Relaxed point defects in SbIn6As4Te2K (P-4m2)

Each is one defect in a periodic cell, named by the atoms that it adds and removes. Nearby atoms may have rearranged, and its site needn't be the most stable one. Unless it was free, the lattice is the bulk crystal's, which may come from another functional.

One interstitial Te atom (As20In30K5Sb5Te11, charge -2), relaxed in r2SCAN:
71
Lattice="8.7751 -4.3875 0 4.3875 8.7751 0 4.3875 0 23.1186" pbc="T T T"
Sb 8.7 0.02 0.011
Sb 8.658 4.384 0.002
In 2.116 -0.02 1.668
In 6.498 0.001 1.708
In 10.9 -0.008 1.724
In 6.459 4.39 1.719
In 10.858 4.446 1.696
As 2.058 2.154 3.145
As 10.875 2.229 3.123
As 6.469 -2.16 3.207
As 6.372 2.185 3.171
As 6.469 6.59 3.171
In 8.628 2.211 4.529
In 8.67 -2.363 4.71
In 4.18 2.154 4.721
In 8.647 6.633 4.694
In 4.26 6.726 4.674
As 8.835 0.002 5.93
As 4.268 4.423 6.009
As 8.752 4.369 6.011
As 4.333 0.005 6.267
As 13.402 4.353 6.287
In 6.71 -0.008 7.409
In 11.038 4.309 7.376
In 6.516 4.419 7.387
In 10.907 0.108 7.574
In 3.279 -0.059 8.767
Te 6.284 -2.274 9.036
Te 6.57 2.235 9.089
Te 10.505 -2.027 9.245
Te 6.061 6.403 9.187
Te 10.755 2.303 9.327
K 4.449 3.614 11.336
K 8.505 5.041 11.332
K 6.785 -0.072 11.369
K 13.243 4.326 11.449
Te 3.694 -0.029 11.479
K 9.789 0.169 11.787
Te 10.834 -2.322 13.833
Te 6.612 2.267 13.781
Te 10.986 2.385 13.838
Te 10.959 6.497 13.809
Te 6.4 6.556 13.795
In 4.337 2.162 15.434
In 8.669 6.603 15.401
In 8.766 2.256 15.528
In 8.704 -2.184 15.593
In 13.128 2.134 15.61
As 4.317 -0.012 16.946
As 13.06 -0.086 17.018
As 8.682 0.047 17.01
As 8.698 4.45 16.987
As 13.083 4.375 17.044
In 6.503 4.379 18.445
In 15.298 4.387 18.449
In 6.483 0.023 18.454
In 10.868 -0.028 18.48
In 10.877 4.4 18.472
As 6.501 2.203 19.947
As 10.891 2.189 19.933
As 15.277 2.189 19.924
As 10.875 6.601 19.936
As 10.892 -2.214 19.956
In 8.681 -2.213 21.411
In 13.091 -2.17 21.434
In 8.706 2.178 21.419
In 13.089 2.199 21.415
In 8.682 6.59 21.421
Sb 8.705 -0.021 23.096
Sb 8.68 4.385 23.097
Sb 17.448 4.401 23.109

One interstitial As atom (As21In30K5Sb5Te10, charge +1), relaxed in r2SCAN:
71
Lattice="8.7751 -4.3875 0 4.3875 8.7751 0 4.3875 0 23.1186" pbc="T T T"
Sb 8.78 -4.355 0.002
Sb 4.388 0.008 0.004
Sb 8.779 0.017 0
Sb 4.388 4.41 0.005
Sb 8.776 4.392 -0.001
In 2.197 0.008 1.721
In 6.586 0.006 1.715
In 10.969 0.01 1.722
In 6.584 4.389 1.721
In 10.97 4.395 1.712
As 6.58 -2.188 3.202
As 2.194 2.201 3.208
As 6.572 2.193 3.21
As 10.974 2.208 3.207
As 6.576 6.586 3.205
In 8.771 -2.218 4.69
In 4.381 2.205 4.707
In 8.773 2.199 4.682
In 4.388 6.579 4.704
In 8.773 6.611 4.686
As 8.793 -0.013 6.147
As 8.756 4.408 6.147
As 4.36 0.018 6.199
As 4.386 4.392 6.201
As 13.192 4.373 6.201
In 6.6 0.053 7.598
In 10.95 4.337 7.598
In 10.957 -0.087 7.667
In 2.197 0.002 7.741
In 6.59 4.464 7.663
Te 6.585 -2.192 9.299
Te 10.868 2.134 9.368
Te 6.672 2.251 9.374
Te 10.989 -2.211 9.529
Te 6.564 6.594 9.509
K 4.999 0.05 11.217
K 12.57 4.326 11.2
K 4.389 4.387 11.349
K 8.809 -0.051 11.444
K 8.733 4.445 11.439
As 15.361 4.443 12.523
Te 10.958 2.094 13.617
Te 6.593 2.331 13.612
Te 10.973 6.578 13.598
Te 10.983 -2.095 13.836
Te 6.573 6.564 13.816
In 8.773 2.217 15.398
In 8.648 -2.176 15.487
In 4.532 2.22 15.5
In 13.029 2.218 15.49
In 8.9 6.611 15.479
As 4.42 0.023 16.943
As 8.755 0.042 16.916
As 8.794 4.393 16.911
As 13.136 4.408 16.944
As 13.166 0.027 16.957
In 10.951 0.008 18.426
In 6.606 4.426 18.428
In 15.359 4.408 18.414
In 6.599 0.031 18.459
In 10.954 4.394 18.455
As 10.962 -2.182 19.903
As 6.588 2.233 19.916
As 10.964 2.197 19.919
As 15.37 2.224 19.908
As 10.971 6.599 19.918
In 8.774 -2.185 21.419
In 13.161 -2.168 21.406
In 8.774 2.211 21.428
In 13.168 2.205 21.406
In 8.782 6.611 21.424

One interstitial As atom (As21In30K5Sb5Te10, charge +3), relaxed in r2SCAN:
71
Lattice="8.7751 -4.3875 0 4.3875 8.7751 0 4.3875 0 23.1186" pbc="T T T"
In 2.214 0.02 1.632
In 6.587 -0.024 1.629
In 10.977 0.022 1.634
In 10.988 4.354 1.629
In 6.594 4.388 1.663
As 6.598 -2.228 3.138
As 2.214 2.218 3.145
As 6.571 2.165 3.157
As 10.986 2.191 3.208
As 6.627 6.609 3.16
In 8.791 -2.196 4.567
In 4.38 2.242 4.623
In 8.756 2.241 4.605
In 4.442 6.529 4.607
In 8.825 6.52 4.62
As 4.424 -0.007 6.045
As 4.507 4.41 6.183
As 8.71 4.359 6.187
As 8.797 -0.027 6.267
As 13.195 4.415 6.273
In 2.375 -0.236 7.623
In 6.471 0.233 7.631
In 11.132 0.215 7.637
In 10.86 4.174 7.646
In 6.608 4.388 7.799
As 8.811 -2.201 7.915
Te 6.553 -2.176 9.361
Te 11.072 -2.215 9.352
Te 6.389 2.212 9.569
Te 10.985 2.188 9.59
Te 6.805 6.567 9.567
K 8.755 0.064 11.843
K 13.209 4.335 11.833
K 13.193 0.07 11.879
K 8.76 4.336 11.874
K 4.395 0.005 11.966
Te 10.972 -2.158 13.614
Te 10.976 6.559 13.616
Te 6.585 2.201 13.672
Te 10.974 2.205 13.668
Te 6.59 6.586 13.669
In 8.781 -2.19 15.398
In 4.377 2.203 15.425
In 8.779 2.193 15.443
In 13.17 2.2 15.44
In 8.795 6.575 15.425
As 4.394 0.002 16.886
As 8.777 -0.01 16.892
As 13.159 0.002 16.9
As 8.779 4.391 16.901
As 13.174 4.403 16.889
In 6.584 0.001 18.375
In 10.968 -0.002 18.38
In 6.581 4.389 18.378
In 10.979 4.39 18.367
In 15.367 4.386 18.373
As 10.979 -2.198 19.87
As 6.589 2.195 19.868
As 10.972 2.199 19.86
As 15.362 2.195 19.869
As 10.981 6.578 19.86
In 8.782 -2.199 21.345
In 8.785 2.198 21.345
In 13.161 2.202 21.34
In 8.79 6.568 21.337
In 13.171 -2.194 21.353
Sb 8.787 0 23.06
Sb 13.171 0.011 23.068
Sb 8.79 4.388 23.083
Sb 13.17 4.385 23.082
Sb 8.794 8.759 23.065

One interstitial As atom (As21In30K5Sb5Te10, charge -1), loosely relaxed in r2SCAN:
71
Lattice="8.7751 -4.3875 0 4.3875 8.7751 0 4.3875 0 23.1186" pbc="T T T"
In 2.091 -0.021 1.703
In 6.474 0.009 1.708
In 10.855 -0.003 1.703
In 6.468 4.39 1.707
In 10.847 4.39 1.71
As 6.454 -2.187 3.181
As 2.117 2.18 3.172
As 6.474 2.202 3.195
As 10.828 2.192 3.189
As 6.469 6.574 3.202
In 8.679 -2.189 4.646
In 4.29 2.186 4.726
In 8.649 2.232 4.746
In 4.248 6.545 4.687
In 8.664 6.584 4.736
As 8.544 -0.022 6.122
As 12.987 4.377 6.109
As 4.183 0.009 6.23
As 4.183 4.375 6.201
As 8.536 4.425 6.237
In 10.803 4.359 7.632
In 10.693 -0.092 7.669
In 1.928 0.085 7.721
In 6.355 0.067 7.763
In 6.261 4.301 7.872
Te 7.687 2.159 9.136
As 10.467 -2.176 9.301
Te 11.339 2.159 9.347
Te 6.573 -2.215 9.435
Te 4.35 2.248 9.505
Te 6.652 6.606 9.469
K 13.218 4.407 11.435
K 8.849 -0.051 11.547
K 8.835 4.424 11.499
K 4.427 -0.217 11.73
K 13.209 0.248 11.795
Te 10.957 -2.194 13.589
Te 6.571 2.197 13.571
Te 10.939 2.234 13.633
Te 6.57 6.611 13.69
Te 10.968 6.552 13.652
In 4.382 2.197 15.344
In 8.79 -2.196 15.377
In 8.727 2.199 15.367
In 13.121 2.217 15.41
In 8.777 6.575 15.423
As 4.359 0.017 16.872
As 8.735 0.004 16.863
As 13.116 -0.006 16.863
As 8.728 4.374 16.892
As 13.122 4.405 16.896
In 6.544 0.002 18.371
In 10.922 0.001 18.363
In 6.525 4.387 18.374
In 10.919 4.39 18.386
In 15.322 4.39 18.371
As 10.911 -2.192 19.861
As 6.522 2.194 19.868
As 10.91 2.19 19.867
As 15.296 2.196 19.864
As 10.906 6.588 19.869
In 8.716 -2.197 21.374
In 13.099 -2.201 21.378
In 8.711 2.194 21.382
In 13.1 2.192 21.378
In 8.707 6.587 21.381
Sb 8.677 -0.004 23.085
Sb 13.059 -0.006 23.086
Sb 8.67 4.393 23.088
Sb 13.053 4.386 23.086
Sb 17.443 4.388 23.099

One interstitial As atom (As21In30K5Sb5Te10, charge -3), loosely relaxed in r2SCAN:
71
Lattice="8.7751 -4.3875 0 4.3875 8.7751 0 4.3875 0 23.1186" pbc="T T T"
Sb 4.337 4.383 0.015
Sb 4.28 0.014 0.082
In 11.319 4.422 1.618
As 9.285 -2.57 1.724
In 6.631 -0.017 1.661
In 6.666 4.459 1.666
In 11.009 -0.343 1.885
In 2.537 0.308 2.31
As 11.129 2.142 3.122
As 6.826 2.232 3.193
As 6.5 -2.172 3.263
As 6.637 6.617 3.282
As 2.816 2.405 3.961
In 8.938 -2.206 4.508
In 9.011 2.245 4.679
In 4.45 6.567 4.726
In 8.791 6.629 4.782
In 5.048 2.243 5.114
As 8.938 0.004 6.155
As 13.321 4.436 6.171
As 8.947 4.413 6.27
As 4.642 -0.034 6.409
As 4.714 4.519 6.427
In 11.136 0.006 7.64
In 2.338 0.095 7.695
In 11.17 4.416 7.697
In 6.868 -0.051 7.801
In 6.872 4.516 7.892
Te 11.034 -2.122 9.497
Te 6.701 2.208 9.546
Te 11.054 2.201 9.455
Te 6.734 -2.249 9.588
Te 6.732 6.747 9.608
K 8.791 0.01 11.528
K 4.437 0.058 11.492
K 4.397 4.418 11.451
K 8.802 4.389 11.53
K 13.15 4.353 11.538
Te 10.808 -2.231 13.552
Te 6.423 2.2 13.585
Te 10.82 2.169 13.58
Te 6.423 6.571 13.587
Te 10.801 6.594 13.583
In 8.619 -2.216 15.339
In 4.214 2.147 15.345
In 8.618 2.172 15.359
In 13.011 2.153 15.362
In 8.609 6.599 15.363
As 12.945 -0.054 16.818
As 8.575 -0.03 16.831
As 8.603 4.388 16.803
As 12.976 4.366 16.809
As 4.214 -0.007 16.882
In 10.761 -0.016 18.349
In 6.395 4.306 18.27
In 10.782 4.417 18.335
In 15.141 4.398 18.349
In 6.416 -0.047 18.415
As 14.967 2.123 19.688
As 10.681 -2.187 19.844
As 6.398 2.193 19.832
As 10.679 2.208 19.785
As 10.692 6.531 19.909
In 12.914 -2.248 21.341
In 12.831 2.18 21.321
In 8.286 6.499 21.261
In 8.567 2.178 21.417
In 8.513 -2.203 21.454
Sb 4.685 -0.175 22.826
Sb 13.201 0.03 23.001
Sb 13.284 4.347 23.086

One interstitial As atom (As21In30K5Sb5Te10, charge +2, atomic moments summing to 0.5 μB), loosely relaxed in r2SCAN:
71
Lattice="8.7751 -4.3875 0 4.3875 8.7751 0 4.3875 0 23.1186" pbc="T T T"
In 10.979 0.013 1.649
In 6.601 4.388 1.648
In 10.995 4.375 1.65
In 2.217 0.013 1.659
In 6.596 -0.012 1.66
As 6.62 -2.213 3.17
As 2.191 2.212 3.17
As 6.585 2.19 3.156
As 10.986 2.194 3.179
As 6.614 6.585 3.156
In 4.386 2.241 4.617
In 8.775 2.184 4.624
In 8.813 6.529 4.618
In 4.424 6.584 4.623
In 8.793 -2.197 4.666
As 4.406 -0.003 6.053
As 8.791 0.006 6.234
As 4.466 4.415 6.16
As 8.735 4.354 6.16
As 13.183 4.375 6.236
In 2.321 -0.183 7.612
In 6.493 0.175 7.609
In 11.082 0.162 7.632
In 10.89 4.216 7.635
In 6.6 4.384 7.724
As 8.792 -2.209 8.316
Te 6.392 -2.174 9.445
Te 11.193 -2.216 9.444
Te 6.391 2.208 9.516
Te 6.798 6.56 9.518
Te 10.982 2.189 9.557
K 8.751 0.065 11.757
K 13.193 0.071 11.807
K 8.755 4.325 11.812
K 13.209 4.322 11.761
K 4.394 0.001 11.923
Te 10.967 -2.165 13.608
Te 10.985 6.56 13.612
Te 6.589 2.198 13.661
Te 10.977 2.198 13.652
Te 6.59 6.579 13.655
In 8.784 -2.19 15.397
In 4.377 2.208 15.41
In 8.787 2.193 15.43
In 13.169 2.202 15.428
In 8.797 6.576 15.414
As 4.396 0.005 16.874
As 8.781 -0.007 16.887
As 13.167 0.004 16.892
As 8.786 4.391 16.893
As 13.176 4.401 16.885
In 6.586 0.004 18.372
In 10.975 -0.002 18.378
In 6.589 4.388 18.376
In 10.983 4.392 18.373
In 15.37 4.389 18.371
As 10.983 -2.195 19.866
As 6.596 2.194 19.866
As 10.982 2.197 19.859
As 15.369 2.196 19.862
As 10.983 6.584 19.86
In 13.174 2.198 21.35
In 8.791 6.578 21.349
In 8.788 -2.19 21.353
In 13.177 -2.192 21.358
In 8.792 2.194 21.353
Sb 4.413 -0.004 23.072
Sb 8.794 0.002 23.077
Sb 13.172 0.005 23.073
Sb 8.789 4.387 23.076
Sb 13.185 4.39 23.075

One interstitial Sb atom (As20In30K5Sb6Te10, charge +1), loosely relaxed in r2SCAN:
71
Lattice="8.7751 -4.3875 0 4.3875 8.7751 0 4.3875 0 23.1186" pbc="T T T"
Sb 8.779 -4.359 0.001
Sb 4.39 0.011 0.006
Sb 8.779 0.017 0.001
Sb 4.386 4.408 0.005
Sb 8.774 4.392 0.001
In 2.195 0.011 1.716
In 6.587 0.013 1.711
In 10.967 0.014 1.719
In 6.581 4.391 1.716
In 10.969 4.401 1.707
As 6.579 -2.183 3.193
As 2.188 2.205 3.199
As 6.571 2.197 3.205
As 10.974 2.213 3.199
As 6.577 6.588 3.197
In 8.767 -2.212 4.681
In 4.376 2.206 4.689
In 8.774 2.204 4.671
In 4.388 6.585 4.69
In 8.774 6.616 4.674
As 8.787 -0.007 6.133
As 8.761 4.413 6.132
As 4.35 0.023 6.185
As 4.383 4.395 6.179
As 13.193 4.378 6.189
In 10.956 -0.08 7.643
In 6.589 0.063 7.576
In 10.954 4.335 7.583
In 6.588 4.482 7.634
In 2.192 0.002 7.734
Te 6.58 -2.187 9.268
Te 6.688 2.272 9.337
Te 10.866 2.131 9.351
Te 11.005 -2.203 9.502
Te 6.547 6.597 9.502
K 5.218 0.071 11.272
K 12.336 4.345 11.272
K 4.396 4.394 11.343
K 8.877 -0.062 11.425
K 8.683 4.459 11.425
Sb 15.36 4.385 12.372
Te 10.95 2.106 13.641
Te 6.612 2.302 13.644
Te 10.97 6.593 13.636
Te 10.988 -2.019 13.852
Te 6.572 6.413 13.859
In 8.782 2.211 15.431
In 8.666 -2.168 15.5
In 4.528 2.226 15.51
In 13.028 2.194 15.511
In 8.892 6.589 15.508
As 4.409 0.02 16.941
As 8.752 0.038 16.943
As 8.806 4.38 16.946
As 13.149 4.402 16.939
As 13.162 0.015 16.992
In 6.608 4.419 18.445
In 15.359 4.405 18.42
In 6.584 0.026 18.463
In 10.945 -0.003 18.45
In 10.976 4.388 18.466
As 10.958 -2.193 19.919
As 6.584 2.225 19.924
As 10.971 2.193 19.928
As 15.371 2.223 19.914
As 10.971 6.595 19.923
In 8.77 -2.185 21.428
In 13.16 -2.169 21.412
In 8.774 2.21 21.427
In 13.173 2.203 21.411
In 8.781 6.608 21.425

One interstitial Sb atom (As20In30K5Sb6Te10, charge +3), relaxed in r2SCAN:
71
Lattice="8.7751 -4.3875 0 4.3875 8.7751 0 4.3875 0 23.1186" pbc="T T T"
Sb 8.808 0.009 0.002
In 6.588 -0.048 1.642
In 6.59 4.441 1.635
In 10.979 0.006 1.731
In 2.168 0.055 1.661
In 11.019 4.341 1.664
As 6.587 2.198 3.066
As 6.667 -2.25 3.173
As 2.181 2.195 3.247
As 6.522 6.644 3.171
As 11 2.204 3.251
In 8.788 6.579 4.474
In 8.725 2.101 4.569
In 4.45 2.299 4.571
In 8.782 -2.133 4.755
In 4.405 6.522 4.75
As 4.738 0.018 5.912
As 8.451 4.373 5.926
As 8.791 0.035 6.247
As 4.403 4.365 6.254
As 13.179 4.395 6.367
In 2.674 0.024 7.377
In 10.52 4.315 7.382
In 6.64 0.048 7.746
In 10.983 0.016 7.656
In 6.55 4.357 7.766
Sb 13.177 4.456 9.109
Te 10.757 6.415 9.322
Te 6.827 6.75 9.339
Te 11.133 -2.298 9.355
Te 10.842 2.303 9.382
Te 6.581 2.194 9.568
K 8.745 0.005 11.839
K 13.189 0.003 11.847
K 4.337 0.039 11.935
K 8.825 4.341 11.924
K 13.156 4.375 12.52
Te 10.982 -2.117 13.707
Te 10.951 2.112 13.718
Te 6.579 2.195 13.697
Te 6.603 6.504 13.703
Te 10.951 6.657 13.704
In 8.772 -2.127 15.495
In 13.169 2.131 15.497
In 4.401 2.195 15.484
In 8.751 2.199 15.49
In 8.776 6.581 15.501
As 4.38 0.004 16.948
As 13.166 4.389 16.89
As 8.764 0.029 16.982
As 13.17 -0.024 16.981
As 8.781 4.387 16.953
In 6.562 0.002 18.448
In 10.969 0.013 18.447
In 10.992 4.377 18.406
In 15.339 4.395 18.411
In 6.596 4.389 18.451
As 10.972 -2.187 19.903
As 6.595 2.194 19.927
As 10.984 2.206 19.924
As 15.349 2.209 19.909
As 10.973 6.561 19.898
In 8.779 -2.187 21.37
In 13.165 -2.172 21.385
In 8.792 2.189 21.407
In 13.169 2.21 21.412
In 8.778 6.566 21.37
Sb 4.398 -0.002 23.064
Sb 8.764 -0.016 23.113
Sb 8.757 4.39 23.115
Sb 13.197 4.416 23.116

One interstitial Sb atom (As20In30K5Sb6Te10, charge -1), loosely relaxed in r2SCAN:
71
Lattice="8.7751 -4.3875 0 4.3875 8.7751 0 4.3875 0 23.1186" pbc="T T T"
In 2.293 -0.01 1.706
In 6.674 0.022 1.694
In 11.077 0.001 1.698
In 6.692 4.389 1.696
In 11.073 4.394 1.691
As 6.635 -2.179 3.156
As 2.297 2.191 3.166
As 6.683 2.204 3.184
As 11.096 2.202 3.172
As 6.685 6.572 3.188
In 8.842 -2.206 4.628
In 4.481 2.195 4.704
In 8.901 2.244 4.671
In 4.499 6.549 4.722
In 8.864 6.594 4.727
As 8.925 0.013 6.071
As 13.38 4.405 6.103
As 4.563 0.011 6.212
As 4.592 4.35 6.205
As 8.927 4.403 6.199
In 11.101 -0.013 7.599
In 11.212 4.4 7.626
In 6.824 0.018 7.686
In 2.407 -0.095 7.779
In 6.826 4.519 7.867
Te 5.305 6.642 9.096
Te 10.509 2.167 9.298
Sb 7.117 -2.205 9.393
Te 10.981 -2.186 9.433
Te 6.465 2.226 9.477
Te 8.656 6.552 9.519
K 13.113 -0.035 11.497
K 8.797 0.055 11.576
K 4.424 0.231 11.74
K 13.231 4.388 11.681
K 8.79 4.157 11.788
Te 11.033 2.164 13.646
Te 6.627 6.57 13.58
Te 11.005 6.584 13.609
Te 11.004 -2.164 13.668
Te 6.623 2.19 13.695
In 8.788 -2.196 15.392
In 4.42 2.196 15.434
In 8.843 2.175 15.421
In 13.248 2.177 15.378
In 8.812 6.575 15.36
As 4.433 -0.02 16.881
As 8.826 -0.016 16.898
As 13.224 0.007 16.899
As 8.84 4.391 16.873
As 13.22 4.376 16.868
In 6.627 -0.009 18.38
In 11.028 -0.003 18.384
In 6.654 4.384 18.375
In 11.034 4.385 18.371
In 15.407 4.381 18.374
As 11.04 -2.2 19.865
As 6.647 2.192 19.861
As 11.032 2.192 19.866
As 15.425 2.189 19.865
As 11.039 6.574 19.868
In 8.849 -2.191 21.378
In 13.235 -2.19 21.377
In 8.839 2.195 21.374
In 13.231 2.188 21.372
In 8.842 6.582 21.376
Sb 4.489 0.003 23.081
Sb 8.865 0.004 23.081
Sb 13.259 0.001 23.088
Sb 8.876 4.389 23.081
Sb 13.263 4.381 23.074

One interstitial Sb atom (As20In30K5Sb6Te10, charge -3), loosely relaxed in r2SCAN:
71
Lattice="8.7751 -4.3875 0 4.3875 8.7751 0 4.3875 0 23.1186" pbc="T T T"
Sb 13.127 4.398 0.007
Sb 4.07 4.442 0.055
In 6.325 0.079 1.528
In 6.385 4.244 1.652
In 10.889 4.446 1.701
In 1.902 0.126 2.05
As 3.369 2.376 2.234
In 10.325 -0.1 2.303
As 6.31 -2.082 3.115
As 6.532 6.438 3.162
As 6.642 2.124 3.263
As 11.044 2.289 3.258
In 8.54 -1.19 4.141
Sb 10.139 -3.309 4.744
In 4.296 2.076 4.705
In 8.845 2.323 4.711
In 8.637 6.595 4.734
In 4.433 6.395 4.758
As 4.445 -0.077 6.343
As 4.372 4.223 6.269
As 8.721 4.449 6.29
As 8.696 0.227 6.362
As 13.195 3.992 6.503
In 10.934 -0.101 7.7
In 6.582 -0.044 7.849
In 6.544 4.299 7.78
In 10.898 4.345 7.777
In 2.27 -0.171 7.866
Te 10.975 -2.265 9.543
Te 10.984 2.101 9.537
Te 6.644 -2.269 9.605
Te 6.554 2.163 9.642
Te 6.674 6.415 9.667
K 8.822 -0.046 11.527
K 13.22 4.309 11.499
K 4.426 -0.047 11.573
K 4.401 4.341 11.556
K 8.855 4.306 11.567
Te 11.033 -2.217 13.643
Te 11.031 2.171 13.626
Te 6.642 6.555 13.643
Te 11.043 6.556 13.631
Te 6.643 2.173 13.652
In 8.838 -2.188 15.415
In 4.449 2.207 15.423
In 8.843 2.199 15.413
In 13.222 2.203 15.404
In 8.849 6.577 15.401
As 4.461 -0.002 16.875
As 8.845 0.009 16.891
As 13.216 0.021 16.896
As 8.82 4.393 16.891
As 13.218 4.389 16.889
In 6.646 0.034 18.397
In 11.026 0.01 18.423
In 6.626 4.425 18.423
In 11.013 4.385 18.397
In 15.427 4.366 18.378
As 11.11 -2.219 19.846
As 11.107 6.597 19.826
As 6.672 2.223 19.874
As 11.029 2.207 19.893
As 15.486 2.224 19.907
In 8.931 -2.167 21.36
In 13.272 -2.165 21.428
In 13.255 2.214 21.381
In 8.98 6.518 21.423
In 8.851 2.263 21.474
Sb 8.462 -0.028 23.02
Sb 13.091 0.046 23.094
Sb 13.071 4.4 23.09

One interstitial Sb atom (As20In30K5Sb6Te10, charge +2, atomic moments summing to 0.5 μB), relaxed in r2SCAN:
71
Lattice="8.7751 -4.3875 0 4.3875 8.7751 0 4.3875 0 23.1186" pbc="T T T"
In 6.579 -0.023 1.649
In 6.6 4.416 1.642
In 2.194 0.043 1.669
In 10.977 0.002 1.699
In 10.993 4.352 1.671
As 6.585 2.199 3.104
As 6.565 6.613 3.146
As 6.618 -2.22 3.15
As 2.209 2.206 3.212
As 10.967 2.188 3.211
In 8.784 6.583 4.546
In 8.731 2.128 4.615
In 4.442 2.27 4.618
In 8.778 -2.184 4.666
In 4.403 6.577 4.66
As 4.605 0.014 6.018
As 8.576 4.379 6.022
As 8.779 -0.008 6.203
As 4.41 4.409 6.205
As 13.175 4.39 6.178
In 2.433 0.033 7.394
In 10.752 4.346 7.388
In 10.982 0.019 7.629
In 6.63 0.03 7.722
In 6.557 4.381 7.735
Te 11.09 -2.263 9.388
Te 10.877 2.287 9.397
Te 10.777 6.44 9.367
Te 6.779 6.74 9.379
Te 6.584 2.198 9.53
Sb 13.168 4.453 9.524
K 8.74 -0.026 11.707
K 13.201 0.043 11.714
K 4.304 0.048 11.848
K 8.855 4.331 11.84
K 13.169 4.376 12.834
Te 11.007 -2.086 13.72
Te 10.94 2.079 13.728
Te 6.585 2.194 13.668
Te 6.62 6.456 13.72
Te 10.944 6.698 13.716
In 8.78 -2.082 15.499
In 13.171 2.083 15.503
In 4.425 2.188 15.469
In 8.739 2.2 15.471
In 8.782 6.58 15.506
As 13.168 4.389 16.85
As 4.38 0.005 16.945
As 8.789 4.381 16.947
As 13.18 -0.051 16.997
As 8.761 0.051 16.997
In 11.006 4.374 18.388
In 15.329 4.395 18.392
In 6.554 0.001 18.453
In 10.971 0.006 18.453
In 6.614 4.388 18.453
As 10.962 -2.2 19.897
As 6.587 2.194 19.926
As 10.99 2.207 19.91
As 15.358 2.212 19.896
As 10.975 6.557 19.888
In 8.773 -2.192 21.377
In 13.154 -2.188 21.388
In 8.792 2.199 21.394
In 13.176 2.196 21.398
In 8.783 6.576 21.373
Sb 4.399 -0.003 23.084
Sb 8.771 -0.005 23.091
Sb 13.179 0 23.106
Sb 8.77 4.395 23.101
Sb 13.19 4.399 23.094

One interstitial Sb atom (As20In30K5Sb6Te10, charge -2, atomic moments summing to 0.5 μB), loosely relaxed in r2SCAN:
71
Lattice="8.7751 -4.3875 0 4.3875 8.7751 0 4.3875 0 23.1186" pbc="T T T"
Sb 4.126 4.486 0.045
In 6.326 0.065 1.545
In 6.39 4.199 1.707
In 10.877 4.426 1.701
In 1.94 0.033 1.966
In 10.563 -0.031 2.091
As 3.407 2.294 2.282
As 6.338 -2.092 3.106
As 6.547 6.403 3.183
As 6.684 2.079 3.293
As 11.037 2.295 3.297
In 8.616 -1.237 4.075
Sb 1.439 1.045 4.657
In 8.668 6.591 4.744
In 4.357 2.074 4.752
In 8.858 2.315 4.778
In 4.447 6.426 4.792
As 8.716 0.16 6.324
As 4.373 4.237 6.277
As 8.726 4.452 6.308
As 4.423 -0.084 6.357
As 13.181 4.076 6.475
In 10.936 -0.107 7.713
In 6.587 -0.056 7.829
In 6.538 4.307 7.794
In 10.899 4.347 7.802
In 2.237 -0.162 7.88
Te 10.982 -2.26 9.55
Te 10.976 2.097 9.528
Te 6.64 -2.257 9.602
Te 6.572 2.145 9.609
Te 6.661 6.424 9.664
K 13.207 4.319 11.533
K 4.424 -0.043 11.589
K 8.82 -0.039 11.56
K 4.399 4.343 11.574
K 8.84 4.318 11.581
Te 11.016 -2.211 13.649
Te 11.021 2.18 13.629
Te 6.631 6.557 13.65
Te 11.034 6.563 13.642
Te 6.626 2.18 13.654
In 8.827 -2.186 15.422
In 4.432 2.213 15.421
In 8.83 2.203 15.406
In 13.21 2.211 15.407
In 8.837 6.579 15.403
As 4.45 0.002 16.876
As 8.83 0.017 16.895
As 13.19 0.027 16.9
As 8.812 4.393 16.891
As 13.204 4.393 16.901
In 6.632 0.031 18.39
In 11.004 0.023 18.428
In 6.609 4.423 18.396
In 10.999 4.38 18.401
In 15.42 4.379 18.374
As 11.076 6.596 19.833
As 11.084 -2.209 19.855
As 6.642 2.229 19.866
As 11.001 2.212 19.921
As 15.456 2.223 19.89
In 8.901 -2.183 21.353
In 13.252 -2.151 21.418
In 13.244 2.24 21.382
In 8.931 6.568 21.392
In 8.795 2.274 21.468
Sb 8.487 -0.027 23.017
Sb 13.069 0.055 23.102
Sb 13.045 4.404 23.11
Sb 17.491 4.412 23.116

One interstitial K atom (As20In30K6Sb5Te10, charge +1), relaxed in r2SCAN:
71
Lattice="8.7751 -4.3875 0 4.3875 8.7751 0 4.3875 0 23.1186" pbc="T T T"
In 2.188 0.047 1.664
In 6.585 0.008 1.68
In 10.965 0.024 1.692
In 6.572 4.435 1.668
In 10.979 4.396 1.67
As 6.574 2.225 3.136
As 6.604 -2.193 3.168
As 2.167 2.219 3.185
As 10.984 2.22 3.185
As 6.555 6.635 3.162
In 8.763 2.19 4.615
In 4.385 2.268 4.616
In 8.77 6.613 4.593
In 8.764 -2.201 4.707
In 4.391 6.655 4.699
As 4.477 0.046 6.058
As 8.765 0.025 6.143
As 4.393 4.435 6.142
As 8.677 4.408 6.063
As 13.161 4.419 6.265
In 2.369 0.018 7.572
In 10.967 0.039 7.586
In 6.596 0.086 7.645
In 6.558 4.371 7.65
In 10.79 4.428 7.571
Te 6.43 -2.118 9.374
Te 11.137 -2.131 9.359
Te 10.814 2.202 9.372
Te 6.701 6.574 9.384
Te 6.579 2.227 9.453
K 13.159 4.443 9.956
K 8.756 -0.036 11.447
K 4.416 4.43 11.457
K 4.344 0.026 11.608
K 8.817 4.365 11.606
K 13.173 4.364 13.049
Te 6.579 2.18 13.609
Te 11.004 -2.074 13.677
Te 10.934 2.048 13.688
Te 6.615 6.41 13.687
Te 10.945 6.719 13.68
In 4.431 2.155 15.408
In 8.727 2.201 15.414
In 8.781 -2.043 15.478
In 13.161 2.011 15.482
In 8.782 6.564 15.463
As 13.162 4.375 16.795
As 4.375 -0.012 16.912
As 8.785 4.371 16.915
As 13.175 -0.105 16.985
As 8.755 0.073 16.986
In 6.54 -0.003 18.438
In 10.965 -0.006 18.448
In 6.615 4.374 18.435
In 11.009 4.37 18.354
In 15.315 4.39 18.354
As 10.95 -2.216 19.884
As 6.585 2.188 19.918
As 10.992 2.208 19.886
As 15.35 2.209 19.867
As 10.972 6.552 19.868
In 8.764 -2.192 21.382
In 13.148 -2.186 21.384
In 8.796 2.197 21.388
In 13.175 2.204 21.389
In 8.772 6.578 21.356
Sb 4.389 -0.003 23.069
Sb 8.781 0.001 23.09
Sb 13.163 0.01 23.091
Sb 8.762 4.398 23.085
Sb 13.163 4.4 23.097
